Relaxed structures: ScTiNi

In ScTiNi, one Sc atom in 8 was replaced by Zr or Ta. All runs used one cell of 24 atoms, in which the atoms and the lattice relaxed.

ScTiNi (Pnma), relaxed in N12 (VASP):
{"group": "Pnma", "cell": {"a": 6.269, "b": 4.266, "c": 7.318}, "sites": [["Ni", "4c", 0.2276, 0.75, 0.4061], ["Sc", "4c", 0.0188, 0.25, 0.177], ["Ti", "4c", 0.1452, 0.25, 0.5831]]}

Zr substituting for Sc in ScTiNi (Pnma), 1 in 8, relaxed in r2SCAN (our DFT code):
24
Lattice="-6.2746 4.3304 -0.0139 6.2746 4.3304 0.0139 -0.0163 -4.3304 -7.3902" pbc="T T T"
Ti -2.249 1.083 -6.786
Ti 4.028 1.083 -6.779
Ni -4.586 1.083 -6.714
Ni 1.69 1.083 -6.685
Sc -0.136 -1.078 -6.066
Sc -0.136 3.243 -6.066
Sc 3.005 3.239 -5.007
Sc -3.27 3.257 -5.021
Ni -1.458 1.083 -4.384
Ni 4.834 1.083 -4.39
Ti 0.887 1.083 -4.307
Ti 0.896 5.413 -4.33
Ti -0.91 -1.097 -3.079
Ti -0.91 3.262 -3.079
Ni -4.844 3.237 -2.999
Ni 1.431 3.258 -2.985
Zr -3.03 1.083 -2.406
Sc 3.248 1.083 -2.375
Sc 0.121 1.083 -1.325
Sc 0.122 5.413 -1.314
Ni 4.573 3.243 -0.682
Ni -1.702 3.252 -0.696
Ti 2.237 3.242 -0.597
Ti -4.038 3.254 -0.611

Zr substituting for Sc in ScTiNi (Pnma), 1 in 8, relaxed in PBEsol (our DFT code):
24
Lattice="-6.248 4.2669 -0.011 6.248 4.2669 0.011 -0.0129 -4.2669 -7.3369" pbc="T T T"
Ni -4.561 1.067 -6.664
Ti -2.223 1.067 -6.741
Ti 4.028 1.067 -6.738
Ni 1.689 1.067 -6.642
Sc -0.121 -1.065 -6.017
Sc -0.121 3.199 -6.017
Sc -3.242 3.208 -4.988
Sc 3.006 3.193 -4.977
Ni -1.444 1.067 -4.35
Ni 4.818 1.067 -4.357
Ti 0.897 1.067 -4.273
Ti 0.911 5.334 -4.288
Ti -0.92 -1.078 -3.061
Ti -0.92 3.212 -3.061
Ni -4.827 3.194 -2.983
Ni 1.421 3.206 -2.972
Zr -3.029 1.067 -2.378
Sc 3.224 1.067 -2.354
Sc 0.111 1.067 -1.319
Sc 0.11 5.334 -1.308
Ni -1.695 3.207 -0.685
Ni 4.553 3.194 -0.674
Ti -4.033 3.204 -0.603
Ti 2.215 3.197 -0.592

Zr substituting for Sc in ScTiNi (Pnma), 1 in 8, relaxed in N12 (VASP):
24
Lattice="-6.2718 4.2639 -0.0073 6.2718 4.2639 0.0073 -0.0086 -4.2639 -7.3261" pbc="T T T"
Ti -2.228 1.066 -6.718
Ti 4.049 1.066 -6.726
Ni -4.569 1.066 -6.65
Ni 1.705 1.066 -6.634
Sc -0.125 -1.064 -6.024
Sc -0.125 3.196 -6.024
Sc -3.259 3.208 -4.966
Sc 3.013 3.188 -4.958
Ni 4.842 1.066 -4.352
Ni -1.435 1.066 -4.337
Ti 0.908 1.066 -4.274
Ti 0.91 5.33 -4.29
Ti -0.916 -1.078 -3.05
Ni -4.845 3.185 -2.977
Ti -0.916 3.209 -3.05
Ni 1.427 3.21 -2.969
Zr -3.037 1.066 -2.384
Sc 3.247 1.066 -2.366
Sc 0.117 1.066 -1.304
Sc 0.116 5.33 -1.289
Ni -1.711 3.204 -0.686
Ni 4.561 3.192 -0.678
Ti -4.052 3.204 -0.607
Ti 2.22 3.192 -0.599

Zr substituting for Sc in ScTiNi (Pnma), 1 in 8, relaxed in HSE06 (our DFT code):
24
Lattice="-6.2316 4.3766 -0.0251 6.2316 4.3766 0.0251 -0.0295 -4.3766 -7.362" pbc="T T T"
Ti -2.28 1.094 -6.76
Ni -4.581 1.094 -6.687
Ti 3.952 1.094 -6.743
Ni 1.651 1.094 -6.642
Sc -0.171 -1.091 -6.057
Sc -0.171 3.279 -6.057
Sc -3.283 3.292 -4.985
Sc 2.949 3.273 -4.96
Ni -1.47 1.094 -4.396
Ni 4.787 1.094 -4.391
Ti 0.846 1.094 -4.296
Ti 0.86 5.471 -4.317
Ti -0.884 -1.109 -3.064
Ti -0.884 3.297 -3.064
Ni -4.809 3.276 -2.965
Ni 1.423 3.289 -2.94
Zr -2.982 1.094 -2.425
Sc 3.246 1.094 -2.38
Sc 0.144 1.094 -1.307
Sc 0.144 5.471 -1.297
Ni -1.676 3.287 -0.711
Ni 4.556 3.278 -0.685
Ti -3.976 3.29 -0.621
Ti 2.255 3.275 -0.596

Ta substituting for Sc in ScTiNi (Pnma), 1 in 8, relaxed in r2SCAN (our DFT code):
24
Lattice="-6.2128 4.3109 -0.0113 6.2128 4.3109 0.0113 -0.0132 -4.3109 -7.3765" pbc="T T T"
Ti -2.202 1.078 -6.786
Ti 3.992 1.078 -6.803
Ni -4.533 1.078 -6.704
Ni 1.669 1.078 -6.663
Sc -0.119 -1.103 -6.049
Sc -0.119 3.259 -6.049
Sc -3.224 3.23 -5.004
Sc 2.988 3.236 -4.993
Ni 4.795 1.078 -4.379
Ni -1.51 1.078 -4.325
Ti 0.855 1.078 -4.32
Ti 0.962 5.389 -4.283
Ti -0.934 -1.075 -3.067
Ti -0.934 3.23 -3.067
Ni -4.782 3.214 -2.98
Ni 1.431 3.252 -2.969
Ta -3.01 1.078 -2.384
Sc 3.208 1.078 -2.379
Sc 0.099 1.078 -1.338
Sc 0.133 5.389 -1.324
Ni -1.68 3.238 -0.703
Ni 4.533 3.228 -0.692
Ti -3.995 3.219 -0.633
Ti 2.218 3.248 -0.622

Ta substituting for Sc in ScTiNi (Pnma), 1 in 8, relaxed in PBEsol (our DFT code):
24
Lattice="-6.1858 4.2526 -0.0075 6.1858 4.2526 0.0075 -0.0087 -4.2526 -7.3272" pbc="T T T"
Ti 3.992 1.063 -6.764
Ni -4.506 1.063 -6.654
Ti -2.173 1.063 -6.745
Ni 1.668 1.063 -6.622
Sc -0.104 -1.091 -6.001
Sc -0.104 3.217 -6.001
Sc -3.198 3.186 -4.977
Sc 2.988 3.193 -4.97
Ni -1.492 1.063 -4.302
Ti 0.863 1.063 -4.285
Ni 4.779 1.063 -4.349
Ti 0.975 5.316 -4.241
Ti -0.942 -1.057 -3.052
Ti -0.942 3.183 -3.052
Ni -4.765 3.18 -2.967
Ni 1.421 3.199 -2.96
Ta -3.008 1.063 -2.351
Sc 3.185 1.063 -2.359
Sc 0.09 1.063 -1.332
Sc 0.121 5.316 -1.318
Ni -1.673 3.195 -0.693
Ni 4.513 3.184 -0.686
Ti -3.99 3.172 -0.626
Ti 2.196 3.207 -0.619

Ta substituting for Sc in ScTiNi (Pnma), 1 in 8, relaxed in N12 (VASP):
24
Lattice="-6.2124 4.2482 -0.0032 6.2124 4.2482 0.0032 -0.0037 -4.2482 -7.3133" pbc="T T T"
Ti 4.011 1.062 -6.757
Ti -2.183 1.062 -6.717
Ni -4.517 1.062 -6.634
Ni 1.686 1.062 -6.61
Sc -0.103 -1.094 -6.007
Sc -0.103 3.218 -6.007
Sc -3.215 3.189 -4.953
Sc 2.997 3.183 -4.95
Ni -1.495 1.062 -4.286
Ti 0.864 1.062 -4.287
Ni 4.811 1.062 -4.344
Ti 0.985 5.31 -4.229
Ti -0.937 -1.051 -3.04
Ni -4.787 3.177 -2.961
Ti -0.937 3.176 -3.04
Ni 1.425 3.196 -2.957
Ta -3.022 1.062 -2.354
Sc 3.21 1.062 -2.373
Sc 0.105 1.062 -1.314
Sc 0.117 5.31 -1.292
Ni -1.687 3.193 -0.693
Ni 4.526 3.179 -0.69
Ti -4.005 3.166 -0.633
Ti 2.208 3.207 -0.63

Ta substituting for Sc in ScTiNi (Pnma), 1 in 8, relaxed in HSE06 (our DFT code):
24
Lattice="-6.1781 4.3636 -0.0257 6.1781 4.3636 0.0257 -0.0303 -4.3636 -7.3333" pbc="T T T"
Ti 3.929 1.091 -6.756
Ni -4.538 1.091 -6.664
Ti -2.246 1.091 -6.747
Ni 1.637 1.091 -6.613
Sc -0.155 -1.119 -6.028
Sc -0.155 3.301 -6.028
Sc -3.248 3.271 -4.957
Sc 2.93 3.274 -4.931
Ni 4.755 1.091 -4.369
Ni -1.529 1.091 -4.335
Ti 0.808 1.091 -4.305
Ti 0.933 5.455 -4.252
Ti -0.912 -1.084 -3.046
Ti -0.912 3.266 -3.046
Ni -4.772 3.276 -2.942
Ni 1.406 3.27 -2.916
Ta -2.962 1.091 -2.398
Sc 3.214 1.091 -2.38
Sc 0.129 1.091 -1.319
Sc 0.153 5.455 -1.3
Ni -1.655 3.285 -0.714
Ni 4.524 3.261 -0.688
Ti -3.938 3.26 -0.646
Ti 2.24 3.286 -0.621
